Relaxed surfaces of NiIrP6 (Pn-3)

Miller indices refer to the conventional cell with roughly a = 7.9 Å. A slab's termination, or an adsorbate's site, needn't be the most stable one. Unless it was free, the lattice is the bulk crystal's, which may come from another functional.

A (100) slab (8 Ir, 8 Ni and 48 P atoms), relaxed in r2SCAN with the first 24 atoms held:
64
Lattice="7.9394 0 0 0 7.9394 0 0 0 29.1209" pbc="T T F"
P 6.828 0.034 12.313
P 4.003 1.149 12.275
P 3.936 6.79 12.275
P 1.112 7.906 12.313
Ir 1.985 1.985 13.148
Ni 5.955 1.985 13.148
Ni 1.985 5.955 13.148
Ir 5.955 5.955 13.148
P 7.906 2.82 14.021
P 5.081 3.936 13.984
P 2.858 4.003 13.984
P 0.034 5.119 14.021
P 5.119 1.112 15.099
P 2.82 6.828 15.099
P 2.82 1.112 15.167
P 5.119 6.828 15.167
P 0.034 2.82 16.245
P 7.906 5.119 16.245
P 2.858 3.936 16.282
P 5.081 4.003 16.282
Ni 1.985 1.985 17.118
Ir 5.955 1.985 17.118
Ir 1.985 5.955 17.118
Ni 5.955 5.955 17.118
P 5.065 1.071 7.153
P 2.875 6.869 7.153
P 2.848 1.132 7.26
P 5.092 6.808 7.26
P 0.044 2.915 8.375
P 7.895 5.024 8.375
P 2.957 3.926 8.838
P 4.982 4.014 8.838
Ir 5.974 1.975 9.207
Ir 1.965 5.964 9.207
Ni 1.993 1.991 9.278
Ni 5.946 5.949 9.278
P 1.115 0.042 9.996
P 3.947 1.131 10.012
P 3.992 6.808 10.012
P 6.824 7.897 9.996
P 6.797 2.841 11.217
P 1.138 2.865 11.162
P 1.142 5.098 11.217
P 6.801 5.074 11.162
P 1.121 0.026 17.967
P 6.818 7.913 17.967
P 3.946 1.16 18.072
P 3.993 6.779 18.072
P 1.149 2.835 19.052
P 6.816 2.863 19.094
P 1.124 5.076 19.094
P 6.79 5.104 19.052
P 6.821 0.036 20.298
P 1.118 7.904 20.298
P 4.004 1.141 20.365
P 3.936 6.798 20.365
Ni 5.992 2.039 20.919
Ni 1.948 5.9 20.919
Ir 1.927 2.037 20.99
Ir 6.012 5.903 20.99
P 5.02 3.914 21.517
P 2.92 4.025 21.517
P 7.888 2.877 21.842
P 0.051 5.063 21.842

A (110) slab (8 Ir, 8 Ni and 48 P atoms), relaxed in r2SCAN with the first 26 atoms held:
64
Lattice="7.9394 0 0 0 11.228 0 0 0 25.1495" pbc="T T F"
P 0.034 1.208 10.75
P 3.936 6.822 10.75
Ni 1.985 0 10.777
Ir 5.955 0 10.777
P 0.034 4.406 10.804
Ni 1.985 5.614 10.777
Ir 5.955 5.614 10.777
P 3.936 10.02 10.804
P 2.858 1.97 11.566
P 5.081 2.018 11.613
P 1.112 7.584 11.566
P 6.828 7.632 11.613
P 7.906 2.834 12.375
P 4.003 8.448 12.375
P 5.119 4.804 12.822
P 2.82 4.852 12.774
P 6.79 10.418 12.822
P 1.149 10.466 12.774
Ir 1.985 2.807 13.584
Ni 5.955 2.807 13.584
Ir 1.985 8.421 13.584
Ni 5.955 8.421 13.584
P 6.79 0.81 14.346
P 5.119 6.424 14.346
P 1.149 0.762 14.393
P 2.82 6.376 14.393
P 1.097 4.77 7.143
P 2.872 10.384 7.143
P 6.82 4.579 7.284
P 5.089 10.193 7.284
Ir 1.966 2.818 8.133
Ir 2.004 8.432 8.133
Ni 6.044 2.771 8.223
Ni 5.865 8.385 8.223
P 5.16 0.749 8.641
P 6.749 6.363 8.641
P 2.868 0.746 8.706
P 1.101 6.36 8.706
P 0.004 2.767 9.145
P 3.966 8.381 9.145
P 5.072 3.608 9.957
P 2.855 3.658 9.988
P 6.837 9.222 9.957
P 1.115 9.272 9.988
P 3.969 2.738 14.826
P 0 8.352 14.826
P 6.869 3.643 15.496
P 5.04 9.257 15.496
P 1.154 3.647 15.673
P 2.816 9.261 15.673
Ir 5.958 5.603 16.235
Ir 5.951 11.217 16.235
Ni 1.861 0.02 16.329
Ni 2.109 5.634 16.329
P 3.887 1.109 16.413
P 0.083 6.723 16.413
P 4.017 4.338 16.503
P 7.892 9.952 16.503
P 6.684 2.041 17.049
P 5.225 7.655 17.049
P 1.068 2.012 17.257
P 2.901 7.626 17.257
P 4.547 2.634 17.93
P 7.362 8.248 17.93

A (210) slab (12 Ir, 12 Ni and 72 P atoms), relaxed in r2SCAN with the first 44 atoms held:
96
Lattice="7.9394 0 0 0 17.753 0 0 0 25.7309" pbc="T T F"
P 7.906 5.806 10.711
P 1.112 16.71 10.944
P 3.936 1.508 10.991
P 6.828 16.74 11.005
P 2.82 13.735 11.227
Ni 1.985 2.663 11.348
Ir 5.955 2.663 11.348
Ir 1.985 11.539 11.348
Ni 5.955 11.539 11.348
P 5.119 13.675 11.257
P 6.79 9.404 11.44
P 1.149 9.344 11.47
P 0.034 3.818 11.705
P 5.081 6.339 11.692
P 2.858 6.369 11.752
P 4.003 17.273 11.986
P 4.003 11.132 12.486
P 2.858 4.283 12.72
P 5.081 4.313 12.78
P 0.034 6.834 12.767
P 6.79 1.248 13.032
P 1.149 1.308 13.002
Ni 1.985 7.989 13.123
Ir 5.955 7.989 13.123
Ir 1.985 16.865 13.123
Ni 5.955 16.865 13.123
P 2.82 14.669 13.245
P 5.119 14.73 13.215
P 3.936 9.144 13.48
P 1.112 11.695 13.527
P 6.828 11.665 13.467
P 7.906 4.846 13.761
P 7.906 16.458 14.261
P 1.112 9.609 14.495
P 3.936 12.16 14.542
P 6.828 9.639 14.555
P 2.82 6.634 14.777
P 5.119 6.574 14.807
Ir 1.985 4.438 14.899
Ni 5.955 4.438 14.899
Ni 1.985 13.315 14.899
Ir 5.955 13.315 14.899
P 1.149 2.242 15.02
P 6.79 2.302 14.99
P 0.626 13.143 7.333
P 3.962 8.895 7.86
Ir 6.01 9.931 7.969
P 5.024 13.527 8.019
Ni 2.034 9.863 8.155
P 0.155 11.059 8.157
P 2.7 13.525 8.343
P 4.033 6.959 8.773
P 3.561 0.581 9.027
P 2.91 11.458 9.212
P 5.117 11.552 9.201
P 0.031 14.123 9.262
P 1.133 8.348 9.406
P 6.788 8.362 9.389
Ir 5.826 15.071 9.625
P 2.94 4.068 9.686
P 5.089 4.162 9.693
Ir 2.04 6.218 9.693
Ni 5.907 6.301 9.726
Ni 1.987 15.081 9.755
P 6.815 0.929 9.858
P 3.859 16.308 9.904
P 1.214 0.988 9.998
P 7.932 12.038 10.231
P 5.098 16.965 15.235
P 0.039 14.444 15.254
P 2.856 16.979 15.285
P 3.966 10.173 15.574
P 4.014 3.739 15.705
P 2.854 14.897 16.268
P 5.081 14.948 16.307
P 0.062 17.49 16.333
Ni 5.861 9.849 16.445
Ir 2.012 9.801 16.514
Ni 2.003 0.847 16.59
P 3.938 1.901 16.563
P 1.093 11.936 16.642
Ir 5.973 0.858 16.662
P 5.098 7.811 16.711
P 6.746 11.904 16.691
P 2.893 7.649 16.777
P 1.097 4.601 17.142
P 6.81 4.591 17.059
P 0.025 15.472 17.349
P 1.149 2.534 17.988
P 6.913 2.595 18.023
Ni 6.032 15.136 18.199
Ir 1.992 15.093 18.291
P 5.043 17.104 18.267
P 2.917 17.223 18.325
P 1.09 12.947 18.62
P 6.816 13.127 18.554

A (301) slab (20 Ir, 20 Ni and 120 P atoms, net moment 0.8 μB), relaxed in r2SCAN with the first 64 atoms held:
160
Lattice="7.9394 0 0 0 25.1066 0 0 0 27.275" pbc="T T F"
Ir 1.985 0 11.49
Ni 5.955 0 11.49
Ir 1.985 12.553 11.49
Ni 5.955 12.553 11.49
P 3.936 4.835 12.181
P 0.034 17.388 12.181
P 1.149 8.999 12.362
P 6.79 8.978 12.426
P 5.119 21.531 12.426
P 2.82 21.552 12.362
P 7.906 0.516 12.583
P 1.112 5.881 12.57
P 6.828 5.945 12.591
P 4.003 13.07 12.583
P 2.858 18.435 12.57
P 5.081 18.498 12.591
Ni 1.985 3.766 12.746
Ir 5.955 3.766 12.746
Ni 1.985 16.319 12.746
Ir 5.955 16.319 12.746
P 5.081 1.587 12.9
P 2.858 1.651 12.921
P 4.003 7.016 12.908
P 6.828 14.14 12.9
P 1.112 14.204 12.921
P 7.906 19.569 12.908
P 1.149 11.086 13.129
P 6.79 11.108 13.065
P 2.82 23.64 13.129
P 5.119 23.661 13.065
P 0.034 2.697 13.31
P 3.936 15.251 13.31
Ir 1.985 7.532 14.001
Ni 5.955 7.532 14.001
Ir 1.985 20.085 14.001
Ni 5.955 20.085 14.001
P 3.936 12.367 14.692
P 0.034 24.92 14.692
P 2.82 3.977 14.873
P 5.119 3.956 14.937
P 1.149 16.531 14.873
P 6.79 16.509 14.937
P 2.858 0.86 15.081
P 5.081 0.924 15.102
P 7.906 8.048 15.094
P 1.112 13.413 15.081
P 6.828 13.477 15.102
P 4.003 20.602 15.094
Ni 1.985 11.298 15.256
Ir 5.955 11.298 15.256
Ni 1.985 23.851 15.256
Ir 5.955 23.851 15.256
P 7.906 1.994 15.419
P 5.081 9.119 15.411
P 2.858 9.183 15.432
P 4.003 14.548 15.419
P 1.112 21.736 15.432
P 6.828 21.672 15.411
P 2.82 6.065 15.64
P 5.119 6.086 15.576
P 1.149 18.618 15.64
P 6.79 18.64 15.576
P 0.034 10.229 15.821
P 3.936 22.783 15.821
P 2.902 6.525 7.327
P 1.068 19.078 7.327
P 0.088 2.344 7.357
P 5.119 6.422 7.395
P 3.881 14.898 7.357
P 6.79 18.975 7.395
Ir 6.043 1.235 7.85
Ir 5.866 13.788 7.85
Ni 1.987 1.262 7.946
P 2.969 3.203 7.919
P 5.027 3.292 7.923
P 7.919 4.433 7.852
Ni 1.983 13.815 7.946
P 1.001 15.757 7.919
P 6.882 15.846 7.923
P 3.99 16.986 7.852
P 5.093 8.582 8.02
P 2.789 11.62 7.962
P 4.978 11.625 7.982
P 6.816 21.136 8.02
P 1.181 24.173 7.962
P 6.931 24.178 7.982
P 2.872 8.586 8.166
P 1.098 21.14 8.166
P 3.961 0.308 8.287
P 0.009 12.862 8.287
Ir 1.993 5.023 8.989
Ni 5.957 4.99 9.05
Ni 5.953 17.544 9.05
Ir 1.977 17.576 8.989
P 0.052 9.934 9.514
P 3.917 22.488 9.514
P 1.118 1.442 9.9
P 6.782 1.408 9.94
P 2.852 13.995 9.9
P 5.127 13.961 9.94
P 4.001 5.572 10.029
P 7.908 18.126 10.029
P 2.826 10.866 10.092
P 5.074 10.937 10.119
P 1.144 23.419 10.092
P 6.835 23.49 10.119
Ir 5.972 8.797 10.249
Ir 5.937 21.351 10.249
Ni 1.987 8.793 10.296
P 7.918 12.046 10.344
Ni 1.983 21.346 10.296
P 3.991 24.599 10.344
P 6.829 6.622 10.366
P 1.119 6.687 10.378
P 2.85 19.241 10.378
P 5.08 19.175 10.366
P 1.133 3.567 10.617
P 6.788 3.567 10.57
P 2.837 16.12 10.617
P 5.121 16.12 10.57
P 3.956 7.753 10.773
P 0.014 20.306 10.773
Ni 5.959 2.535 16.435
Ni 5.95 15.089 16.435
Ir 1.975 2.521 16.49
Ir 1.995 15.075 16.49
P 0.01 7.367 17.312
P 3.96 19.92 17.312
P 2.828 11.616 17.408
P 5.107 11.616 17.448
P 1.142 24.169 17.408
P 6.802 24.169 17.448
P 3.989 3.081 17.643
P 6.911 4.229 17.558
P 1.024 4.338 17.566
Ni 1.993 6.291 17.603
P 2.814 8.35 17.601
P 5.044 8.384 17.597
P 7.92 15.635 17.643
P 4.998 16.782 17.558
P 2.946 16.892 17.566
Ni 1.976 18.844 17.603
P 1.155 20.903 17.601
P 6.865 20.937 17.597
Ir 5.881 6.261 17.663
Ir 6.029 18.814 17.663
P 7.913 9.564 17.989
P 3.996 22.117 17.989
P 6.777 1.185 18.144
P 5.132 13.739 18.144
P 1.097 1.118 18.24
P 3.901 5.171 18.179
P 2.873 13.671 18.24
P 0.068 17.724 18.179
Ni 5.847 10.002 18.713
Ni 6.062 22.555 18.713
Ir 2.138 10.046 18.847
Ir 1.832 22.599 18.847
P 4.107 10.155 19.847
P 7.802 22.709 19.847

A (100) slab (16 Ir, 16 Ni and 96 P atoms), relaxed in r2SCAN:
128
Lattice="7.9394 0 0 0 15.8788 0 0 0 30.266" pbc="T T F"
P 1.105 2.896 7.144
P 6.835 5.043 7.144
P 6.825 2.84 7.268
P 1.115 5.099 7.268
P 4.009 1.057 8.323
P 3.931 6.883 8.323
P 4.028 9.019 8.478
P 3.911 14.799 8.478
P 6.921 0.011 8.781
P 1.019 7.928 8.781
P 6.9 8.022 8.787
P 1.04 15.796 8.787
Ir 2.001 1.982 9.195
Ir 5.938 5.958 9.195
Ni 5.964 1.965 9.264
Ni 1.976 5.974 9.264
Ir 2.047 9.893 9.302
Ir 5.892 13.926 9.302
Ni 5.918 9.88 9.383
Ni 2.022 13.938 9.383
P 7.905 10.774 9.931
P 0.034 13.044 9.931
P 7.915 2.828 9.967
P 5.085 3.932 9.982
P 2.854 4.008 9.982
P 0.024 5.112 9.967
P 5.089 11.868 9.998
P 2.85 11.95 9.998
P 2.841 1.142 11.206
P 5.12 1.117 11.154
P 2.819 6.822 11.154
P 5.098 6.798 11.206
P 5.086 9.024 11.203
P 2.813 9.062 11.236
P 2.854 14.794 11.203
P 5.126 14.756 11.236
P 0.029 2.818 12.241
P 7.91 5.122 12.241
P 0.021 10.75 12.219
P 7.919 13.069 12.219
P 2.852 3.943 12.306
P 5.087 3.996 12.306
P 2.849 11.886 12.325
P 5.09 11.932 12.325
Ni 1.984 1.994 13.148
Ni 5.955 5.946 13.148
Ir 5.957 1.981 13.16
Ir 1.983 5.958 13.16
Ni 1.978 9.928 13.161
Ir 5.952 9.919 13.179
Ir 1.987 13.899 13.179
Ni 5.962 13.89 13.161
P 1.114 0.038 13.983
P 3.939 1.152 14.01
P 4 6.787 14.01
P 6.826 7.902 13.983
P 1.111 7.974 13.981
P 3.936 9.091 14.023
P 4.004 14.727 14.023
P 6.828 15.844 13.981
P 1.144 2.86 15.093
P 6.796 5.079 15.093
P 1.145 10.799 15.094
P 6.794 13.019 15.094
P 6.794 2.86 15.172
P 1.145 5.08 15.172
P 6.796 10.8 15.173
P 1.144 13.019 15.173
P 4.004 1.152 16.243
P 3.936 6.788 16.243
P 6.828 0.034 16.285
P 1.111 7.905 16.285
P 6.826 7.977 16.283
P 4 9.091 16.256
P 3.939 14.727 16.256
P 1.114 15.841 16.283
Ir 1.987 1.979 17.087
Ni 5.962 1.989 17.105
Ni 1.978 5.95 17.105
Ir 5.952 5.96 17.087
Ir 1.983 9.921 17.106
Ni 5.955 9.933 17.118
Ni 1.984 13.885 17.118
Ir 5.957 13.897 17.106
P 5.09 3.947 17.941
P 2.849 3.992 17.941
P 7.919 2.81 18.047
P 0.021 5.129 18.047
P 7.91 10.757 18.025
P 2.852 11.936 17.96
P 5.087 11.883 17.96
P 0.029 13.061 18.025
P 5.126 1.123 19.03
P 2.813 6.817 19.03
P 2.854 1.084 19.063
P 5.086 6.855 19.063
P 2.819 9.056 19.111
P 5.098 9.081 19.06
P 2.841 14.737 19.06
P 5.12 14.762 19.111
P 0.034 2.835 20.335
P 2.85 3.929 20.268
P 5.089 4.011 20.268
P 7.905 5.105 20.335
P 0.024 10.767 20.299
P 2.854 11.871 20.284
P 5.085 11.947 20.284
P 7.915 13.051 20.299
Ni 2.022 1.941 20.883
Ni 5.918 5.998 20.883
Ir 5.892 1.953 20.964
Ir 2.047 5.986 20.964
Ni 1.976 9.905 21.002
Ni 5.964 13.914 21.002
Ir 5.938 9.921 21.071
Ir 2.001 13.897 21.071
P 1.04 0.083 21.479
P 6.9 7.857 21.479
P 1.019 7.95 21.485
P 6.921 15.868 21.485
P 3.911 1.08 21.788
P 4.028 6.86 21.788
P 3.931 8.996 21.943
P 4.009 14.822 21.943
P 1.115 10.78 22.998
P 6.825 13.038 22.998
P 6.835 10.836 23.122
P 1.105 12.982 23.122
